Relaxed surfaces of Cd2Sn2As3N (C2)

Miller indices refer to the conventional cell with roughly a = 12.6 Å, b = 6.0 Å, c = 5.8 Å, beta = 115.9°. A slab's termination, or an adsorbate's site, needn't be the most stable one. Unless it was free, the lattice is the bulk crystal's, which may come from another functional.

A (110) slab (9 As, 6 Cd, 3 N and 6 Sn atoms), relaxed in r2SCAN with the first 10 atoms held:
24
Lattice="5.8239 0 0 -2.7421 6.3845 0 0 0 29.154" pbc="T T F"
As 0 1.937 11.434
Cd -1.654 3.851 12.455
As 0.058 5.849 12.788
Cd 1.654 1.695 13.59
N 2.912 3.455 14.316
Sn 1.662 5.126 14.696
As -0.058 0.84 15.427
Sn 4.162 2.823 15.909
As 0 4.71 16.699
Cd 1.089 0.239 17.719
As 0.468 3.035 7.078
Cd 4.353 1.612 7.798
Cd -0.677 5.028 8.456
N 2.91 0.664 9.074
Sn 1.558 2.333 9.381
As 3.044 4.427 10.036
Sn 4.204 0.025 10.704
As 2.865 2.217 18.042
Cd 1.476 4.277 18.988
N 2.783 6.073 19.442
Sn 4.529 1.47 19.969
Sn -1.51 5.357 20.709
As 0.624 2.902 21.16
As 2.361 1.227 21.645

A (11-2) slab (15 As, 10 Cd, 5 N and 10 Sn atoms), relaxed in r2SCAN with the first 13 atoms held:
40
Lattice="6.9484 0 0 0.4454 10.9942 0 0 0 26.8319" pbc="T T F"
As 0.964 9.231 11.272
Sn 6.443 4.607 11.431
As 1.949 5.268 11.954
Sn 0.792 0.642 12.315
N 2.821 1.147 12.674
As 4.34 8.394 13.191
Cd 1.838 7.576 13.256
Cd 2.953 3.307 13.396
As 5.365 4.504 13.834
Sn 4.34 10.874 13.994
As 6.349 0.541 14.517
Sn 5.638 6.909 14.878
N 0.719 7.414 15.237
Sn 5.659 0.116 7.171
As 2.152 6.934 7.78
N 1.036 10.842 7.872
As 3.584 3.01 8.503
Cd 1.33 1.8 8.571
Cd 6.854 6.342 8.758
Sn 2.068 9.378 8.862
As 4.558 10.019 9.151
Sn 3.321 5.33 9.654
N 5.324 5.952 10.203
Cd 3.88 1.313 10.606
As 6.449 2.145 10.586
Cd 5.444 8.235 10.813
Cd 6.31 2.881 15.645
As 1.85 3.725 15.658
Cd 0.747 9.574 16.137
As 3.164 10.878 16.369
Sn 1.737 6.122 16.607
As 4.225 6.919 17.145
Sn 3.068 2.298 17.41
N 5.107 2.751 17.696
Cd 4.817 9.453 17.76
Cd 5.51 4.899 18.163
Sn 6.531 1.503 18.53
As 7.081 9.976 18.833
As 0.935 5.4 19.124
As 1.527 3.046 19.517

A (31-1) slab (12 As, 8 Cd, 4 N and 8 Sn atoms), relaxed in r2SCAN with the first 16 atoms held:
32
Lattice="7.0894 0 0 -0.0347 8.326 0 0 0 25.5261" pbc="T T F"
Sn 3.174 1.261 10.506
Sn 6.745 3.571 10.827
Cd 2.749 5.42 10.908
Cd 6.802 7.168 10.869
As 0.753 1.285 11.546
As 4.263 3.352 11.591
As 4.259 7.478 11.553
N 0.617 5.246 11.703
Sn 0.643 5.324 13.823
Sn 4.213 7.634 14.143
Cd 0.252 1.157 14.224
Cd 4.305 2.905 14.185
As 1.762 3.215 14.869
As 5.31 5.348 14.863
As 1.731 7.415 14.907
N 5.21 0.983 15.02
Sn 2.414 8.158 7.078
Sn 5.77 5.706 7.23
Cd 2.446 3.394 7.962
Cd 5.466 1.327 8.087
As 6.891 3.532 8.2
As 3.351 5.824 8.222
As 0.015 7.692 8.266
N 3.272 1.361 8.429
Sn 5.095 0.568 17.106
As 5.956 6.308 17.113
Cd 1.687 6.425 17.44
Sn 1.478 2.864 17.533
As 2.689 0.56 18.144
Cd 4.531 4.238 18.115
N 2.437 4.542 18.117
As 6.243 2.328 18.642

A (100) slab (18 As, 12 Cd, 6 N and 12 Sn atoms), relaxed in r2SCAN:
48
Lattice="5.9503 0 0 0 11.6479 0 0 0 31.3394" pbc="T T F"
As 1.833 0.447 7.119
As 3.678 2.119 7.143
Sn 5.641 1.15 8.668
Sn 4.921 7.117 8.757
Cd 2.754 10.511 8.94
Cd 3.212 3.933 8.978
As 1.168 8.467 9.78
N 4.566 11.451 9.981
As 1.09 2.853 10.135
N 4.358 5.582 10.054
Cd 3.083 1.135 11.185
Cd 2.83 6.93 11.237
Sn 5.65 10.176 11.239
Sn 5.537 4.498 11.442
As 4.246 8.602 12.783
As 1.309 11.578 12.754
As 4.233 2.802 12.893
As 1.229 5.803 12.958
Sn 2.649 9.998 14.326
Cd 0.071 1.596 14.417
Sn 2.601 4.14 14.405
Cd 5.939 7.552 14.497
As 4.215 0 15.67
N 1.504 2.857 15.687
As 4.179 5.824 15.67
N 1.504 8.791 15.652
Cd 5.939 4.096 16.842
Sn 2.601 7.508 16.934
Cd 0.071 10.052 16.922
Sn 2.649 1.65 17.013
As 1.229 5.845 18.382
As 4.233 8.846 18.446
As 1.309 0.07 18.586
As 4.246 3.046 18.557
Sn 5.537 7.15 19.898
Sn 5.65 1.472 20.1
Cd 2.83 4.718 20.102
Cd 3.083 10.513 20.155
As 1.09 8.795 21.204
N 4.358 6.066 21.285
N 4.566 0.197 21.358
As 1.168 3.181 21.559
Cd 2.754 1.137 22.4
Cd 3.212 7.715 22.361
Sn 4.921 4.531 22.582
Sn 5.641 10.498 22.671
As 3.678 9.528 24.196
As 1.833 11.201 24.22

A (310) slab (12 As, 8 Cd, 4 N and 8 Sn atoms), relaxed in r2SCAN with the first 12 atoms held:
32
Lattice="5.8239 0 0 -2.7421 10.5628 0 0 0 26.6957" pbc="T T F"
Cd 1.654 4.377 11.123
As 2.8 2.044 11.54
Cd 1.089 0.145 12.246
As 0 8.54 12.316
Sn -1.662 6.51 12.571
As -0.058 4.551 13.141
Sn 4.404 2.367 13.554
N -0.17 0.729 14.058
Cd 1.654 9.405 14.305
As 2.8 7.072 14.722
Cd 1.089 5.173 15.428
As 2.742 3.005 15.498
Sn 2.209 3.103 7.442
As 0.412 7.43 8.037
N 2.873 1.306 8.094
Cd -0.569 9.833 8.327
As -0.032 3.655 8.985
Cd -1.384 5.971 9.241
Sn 4.362 1.529 9.493
As 3.092 10.009 9.953
Sn 1.601 7.884 10.295
N 2.906 6.281 10.886
Sn 1.065 1.051 15.784
As -0.06 9.577 16.442
Sn -1.441 7.299 16.803
N -0.341 5.545 17.214
Cd 4.093 3.689 17.614
As 0.007 1.793 18.151
Cd 1.872 9.848 18.264
Sn 1.201 5.515 18.594
As 2.909 7.509 19.027
As 1.789 3.108 19.341

A (21-1) slab (36 As, 24 Cd, 12 N and 24 Sn atoms), relaxed in r2SCAN with the first 38 atoms held:
96
Lattice="12.7735 0 0 5.2338 15.8083 0 0 0 26.0535" pbc="T T F"
Cd 1.033 0.876 10.863
Cd 3.65 8.78 10.863
As 3.232 2.309 11.068
As 4.55 6.297 11.108
As 5.849 10.213 11.068
As 7.167 14.201 11.108
Sn 10.377 0.077 11.633
Sn 12.994 7.981 11.633
Cd 11.585 3.466 11.653
Cd 14.201 11.37 11.653
As 13.454 5.416 12.027
As 16.071 13.32 12.027
N 12.015 1.295 12.211
N 14.631 9.2 12.211
Sn 8.92 6.912 12.304
Sn 11.537 14.816 12.304
Cd 7.342 3.047 12.802
Cd 9.959 10.951 12.802
As 8.243 0.564 13.047
As 9.542 4.48 13.007
As 10.86 8.468 13.047
As 12.158 12.384 13.007
Sn 3.913 2.248 13.571
Cd 5.12 5.637 13.592
Sn 6.53 10.152 13.571
Cd 7.737 13.541 13.592
As 6.99 7.587 13.966
As 9.607 15.492 13.966
N 5.55 3.467 14.15
N 8.167 11.371 14.15
Sn 12.613 1.179 14.243
Sn 15.23 9.083 14.243
Cd 13.652 5.218 14.74
Cd 16.269 13.122 14.74
As 3.077 6.651 14.946
As 5.694 14.556 14.946
As 1.779 2.735 14.986
As 4.395 10.64 14.986
Sn 13.716 3.71 7.299
Sn 16.333 11.614 7.299
As 6.179 7.885 7.574
As 8.796 15.789 7.574
Cd 14.971 7.048 8.091
Cd 17.588 14.953 8.091
As 1.37 0.987 8.163
As 3.987 8.891 8.163
N 2.068 4.936 8.499
N 4.685 12.84 8.499
As 9.838 0.143 9.023
Sn 9.219 2.66 9.018
As 11.305 4.054 8.958
As 12.455 8.047 9.023
Sn 11.836 10.564 9.018
As 13.922 11.958 8.958
Cd 5.097 1.28 9.399
Cd 10.322 6.458 9.373
Cd 7.714 9.184 9.399
Cd 12.939 14.362 9.373
Sn 6.628 6.058 9.521
Sn 9.244 13.962 9.521
As 6.906 3.341 9.936
As 9.523 11.245 9.936
N 8.376 7.031 10.285
N 10.993 14.935 10.285
Sn 2.626 4.712 10.44
Sn 5.243 12.617 10.44
Cd 11.138 7.619 15.537
Cd 13.755 15.523 15.537
Sn 10.038 4.387 15.581
Sn 12.655 12.292 15.581
As 10.481 1.769 15.654
As 13.098 9.673 15.654
As 5.865 0.273 16.007
As 8.482 8.177 16.007
N 11.759 5.525 16.085
N 14.376 13.429 16.085
Sn 5.981 3.024 16.168
Sn 8.598 10.928 16.168
Cd 2.688 1.616 17.33
As 8.081 4.188 17.325
Cd 5.305 9.521 17.33
As 10.698 12.092 17.325
Sn 3.634 6.257 17.537
Cd 6.893 6.491 17.454
Sn 6.251 14.161 17.537
Cd 9.51 14.395 17.454
Cd 11.246 0.699 17.796
Sn 12.717 4.727 17.815
Cd 13.862 8.604 17.796
Sn 15.334 12.631 17.815
As 4.27 3.691 18.022
N 5.143 7.519 18.021
As 6.887 11.595 18.022
N 7.759 15.423 18.021
As 14.27 6.519 19.113
As 16.887 14.423 19.113

A (51-2) slab (30 As, 20 Cd, 10 N and 20 Sn atoms), relaxed in r2SCAN with the first 28 atoms held:
80
Lattice="13.2492 0 0 -2.6352 13.9318 0 0 0 24.9853" pbc="T T F"
Cd 12.521 0.119 10.692
Cd 11.204 7.085 10.692
Sn 0.981 4.17 10.957
N 9.337 5.812 11.009
Sn -0.337 11.136 10.957
N 8.02 12.778 11.009
As 12.172 2.642 11.432
As 10.855 9.608 11.432
Sn 3.759 1.061 11.856
Sn 2.442 8.027 11.856
As 0.294 6.505 11.969
As -1.024 13.47 11.969
Cd 4.753 5.317 12.405
Cd 3.435 12.283 12.405
As 2.899 3.425 12.539
As 1.581 10.391 12.539
Cd 7.177 1.65 12.813
Cd 5.859 8.616 12.813
N 5.31 0.376 13.13
Sn 8.885 5.7 13.078
N 3.993 7.342 13.13
Sn 7.568 12.666 13.078
As 6.828 4.172 13.553
As 5.51 11.138 13.553
Sn 11.664 2.592 13.977
Sn 10.346 9.558 13.977
As 9.516 1.069 14.09
As 8.198 8.035 14.09
As 9.789 6.46 7.358
Sn 0.364 5.396 7.598
As 9.82 10.193 7.641
As 13.098 0.383 7.958
As 11.165 4.625 8.094
Sn -1.711 12.033 8.06
As 11.2 8.27 8.164
Sn 6.389 2.569 8.355
Sn 5.115 9.456 8.436
Cd 0.561 9.048 8.531
Cd 1.791 1.978 8.601
N 0.095 11.268 8.875
Cd 1.989 12.561 8.934
N 1.563 4.235 8.95
Cd 3.482 5.422 8.977
As 2.899 8.037 9.244
As 4.24 1.191 9.267
Sn 7.942 6.467 9.565
As 5.866 4.804 9.8
As 4.359 11.704 9.765
Sn 6.336 13.409 9.916
Cd 8.726 10.697 10.206
As 8.136 1.883 10.293
Cd 10.038 3.748 10.361
As 6.893 8.753 10.351
Cd -0.57 6.938 14.442
Cd -1.723 13.694 14.42
As 10.859 4.978 14.703
As 9.52 11.937 14.729
Cd 1.872 3.439 14.914
N 0.101 1.874 15.025
Cd 0.465 10.414 15.109
Sn 4.703 0.232 15.223
Sn 3.335 7.262 15.178
N -1.345 8.941 15.164
As 1.292 5.806 15.811
Sn 5.95 4.123 16.136
Sn 4.632 11.159 16.12
As 0.004 12.86 16.212
Cd 8.066 1.478 16.372
As 3.926 2.432 16.364
As 2.632 9.484 16.356
Cd 7.858 11.041 16.4
As 8.728 7.694 16.519
Cd 8.996 4.996 16.565
Sn 0.938 1.367 16.912
As 3.851 13.463 16.995
N 7.648 3.461 17.052
As 4.754 6.223 17.135
Sn 11.312 8.298 17.059
Cd 6.133 8.348 17.27
N 6.132 10.45 17.321

A (51-2) slab (30 As, 20 Cd, 10 N and 20 Sn atoms), relaxed in r2SCAN with the first 28 atoms held:
80
Lattice="13.2492 0 0 -2.6352 13.9318 0 0 0 24.9853" pbc="T T F"
Cd 12.521 0.119 10.692
Cd 11.204 7.085 10.692
Sn 0.981 4.17 10.957
N 9.337 5.812 11.009
Sn -0.337 11.136 10.957
N 8.02 12.778 11.009
As 12.172 2.642 11.432
As 10.855 9.608 11.432
Sn 3.759 1.061 11.856
Sn 2.442 8.027 11.856
As 0.294 6.505 11.969
As -1.024 13.47 11.969
Cd 4.753 5.317 12.405
Cd 3.435 12.283 12.405
As 2.899 3.425 12.539
As 1.581 10.391 12.539
Cd 7.177 1.65 12.813
Cd 5.859 8.616 12.813
N 5.31 0.376 13.13
Sn 8.885 5.7 13.078
N 3.993 7.342 13.13
Sn 7.568 12.666 13.078
As 6.828 4.172 13.553
As 5.51 11.138 13.553
Sn 11.664 2.592 13.977
Sn 10.346 9.558 13.977
As 9.516 1.069 14.09
As 8.198 8.035 14.09
As 9.767 6.461 7.343
Sn 0.365 5.398 7.589
As 9.805 10.211 7.629
As 13.091 0.389 7.956
As 11.166 4.649 8.105
Sn -1.719 12.04 8.067
As 11.164 8.279 8.166
Sn 6.379 2.574 8.388
Sn 5.113 9.458 8.439
Cd 0.533 9.032 8.521
Cd 1.783 1.985 8.595
N 1.556 4.237 8.946
N 0.086 11.262 8.873
Cd 1.98 12.552 8.935
Cd 3.471 5.433 8.987
As 2.891 8.048 9.24
As 4.229 1.185 9.266
Sn 7.946 6.468 9.561
As 5.861 4.812 9.81
As 4.356 11.705 9.764
Sn 6.34 13.405 9.91
Cd 8.729 10.698 10.198
As 8.146 1.882 10.3
Cd 10.044 3.751 10.359
As 6.893 8.754 10.352
Cd -1.728 13.729 14.418
Cd -0.491 6.887 14.464
As 10.868 4.982 14.698
As 9.531 11.945 14.722
Cd 1.823 3.549 14.9
N 0.108 1.897 15.024
N -1.331 8.927 15.14
Cd 0.46 10.408 15.107
Sn 4.7 0.241 15.217
Sn 3.309 7.256 15.184
As 1.298 5.835 16.017
Sn 5.937 4.127 16.141
Sn 4.633 11.166 16.118
As 0.005 12.864 16.195
As 3.902 2.45 16.321
Cd 8.065 1.478 16.369
As 2.635 9.494 16.353
Cd 7.866 11.06 16.395
As 8.743 7.698 16.517
Cd 8.994 5.005 16.557
Sn 0.98 1.411 16.904
N 7.644 3.464 17.033
Sn 11.359 8.25 17.03
As 3.843 13.471 16.996
As 4.768 6.242 17.132
Cd 6.157 8.36 17.255
N 6.139 10.464 17.314

A (10-1) slab (12 As, 8 Cd, 4 N and 8 Sn atoms), relaxed in r2SCAN:
32
Lattice="5.9503 0 0 0 11.303 0 0 0 25.6892" pbc="T T F"
As 5.29 7.58 8.041
Cd 5.809 1.181 8.278
As 4.011 2.932 8.276
As 1.049 5.799 8.329
Sn 1.797 9.289 8.362
N 1.496 11.301 8.705
Sn 2.692 1.25 9.843
Cd 3.148 6.612 9.824
Sn 5.634 4.282 9.977
Cd 5.133 9.137 10.136
N 4.472 5.443 11.319
As 1.226 2.707 11.426
As 1.471 8.237 11.374
As 4.219 11.14 11.472
Cd 3.07 4.205 12.55
Sn 5.597 6.685 12.587
Cd 0.095 1.009 13.14
Sn 2.622 9.832 13.102
As 1.244 5.377 14.218
As 4.201 2.507 14.264
As 4.446 8.28 14.315
N 1.497 11.073 14.37
Cd 2.158 7.379 15.553
Sn 2.659 0.932 15.712
Sn 5.668 3.963 15.846
Cd 0.173 9.905 15.865
N 4.471 5.216 16.984
Sn 4.772 7.228 17.327
As 1.036 2.282 17.413
Cd 2.834 4.033 17.412
As 4.024 10.718 17.36
As 2.315 8.937 17.648
